Crystal record: Ca2FeRu3Si2P2 (Cm)

Ca2FeRu3Si2P2 was derived from CaFe2SiP (I4mm; itself a constructed crystal) by replacing 75% of the Fe by Ru in an ordered pattern, then rearranging the Ru and Fe atoms into a pattern of space group Cm.

The geometry is from r2SCAN (VASP, 450 eV cutoff) under symmetry constraints. Values from PBEsol (VASP) and the machine-learned potential PET-OMat-S follow a separate relaxation.

Computing times, on virtual CPUs of a shared Intel Xeon server
Method | k-points | One run
r2SCAN (VASP) | 6×4×4 | not given
r2SCAN (GPAW) | 6×4×4 | 16 min on 8 CPUs
PBEsol (VASP) | 6×4×4 | not given
mBEEF (VASP) | 6×4×4 | not given
PET-OMat-S | n/a | under 1 s on 1 CPU
One run is the wall time to compute the 20-atom cell from scratch, at fixed geometry with those k-points, plus any analysis of its bands, orbitals and charges, which differs between methods.

The properties listed below are for a state with no moment on Fe. The formation energy's elemental references include orthorhombic P. The density of states is a broadened average over interpolated bands, and can be 20% or more from the value at the Fermi level itself. The k-mesh alone can make changes of about 3% in the density of states, so its trend here is hardly resolved.

Monoclinic, Cm (No. 8), with a = 11.243 Å, b = 11.487 Å, c = 5.741 Å, β = 120.7°
Si 4b (0.1182, 0.2539, 0.377), 2a (0.1199, 0, 0.873), 2a (0.6159, 0, 0.856)
P 2a (0.8850, 0, 0.136), 2a (0.3902, 0, 0.161), 4b (0.3874, 0.2446, 0.632)
Ca 4b (0.2518, 0.2498, 0.006), 2a (0.2532, 0, 0.503), 2a (0.7505, 0, 0.503)
Ru 4b (0.4977, 0.3732, 0.999), 4b (0.4984, 0.1232, 0.002), 4b (0.4983, 0.3735, 0.501)
Fe 4b (0.4982, 0.1236, 0.502)

At 0 K, PET-OMat-S finds no imaginary vibration in a supercell of 40 atoms.

Formation energy (eV/atom): r2SCAN gives −0.816, PBEsol gives −0.840, PET-OMat-S gives −0.790
Volume per atom (Å³): r2SCAN gives 15.94, PBEsol gives 15.61, PET-OMat-S gives 16.15
Bulk modulus (GPa): PET-OMat-S gives 112
Density of states within 0.4 eV of E_F (states/eV per atom): r2SCAN gives 0.49, PBEsol gives 0.53

It has no band gap in r2SCAN, and the states at the Fermi level are mainly Ru d and Fe d.